Relaxed point defects in Ta3Lu6C8 (P-31m)

Each is one defect in a periodic cell, named by the atoms that it adds and removes. Nearby atoms may have rearranged, and its site needn't be the most stable one. Unless it was free, the lattice is the bulk crystal's, which may come from another functional.

One interstitial He atom (C8HeLu6Ta3), relaxed in r2SCAN with the lattice free:
18
Lattice="2.8732 4.9764 0 0 -9.9529 0 -2.8732 -4.9764 -8.3938" pbc="T T T"
C -0.952 -8.303 -7.281
C -0.969 -4.976 -7.281
C -0.952 -1.649 -7.281
Lu -1.848 -6.752 -5.847
Lu 0.823 -4.976 -5.847
Lu -1.848 -3.201 -5.847
C 0 -6.635 -4.313
C 0 -3.318 -4.313
He 0 0 -4.327
Lu -0.823 -4.976 -2.779
Lu 1.848 -3.201 -2.779
Lu 1.848 3.201 -2.779
C 0.968 -4.976 -1.346
C 0.953 -1.65 -1.346
C 0.953 1.65 -1.346
Ta 0 -6.635 -0.116
Ta 0 -3.318 -0.116
Ta 0 0 -0.116
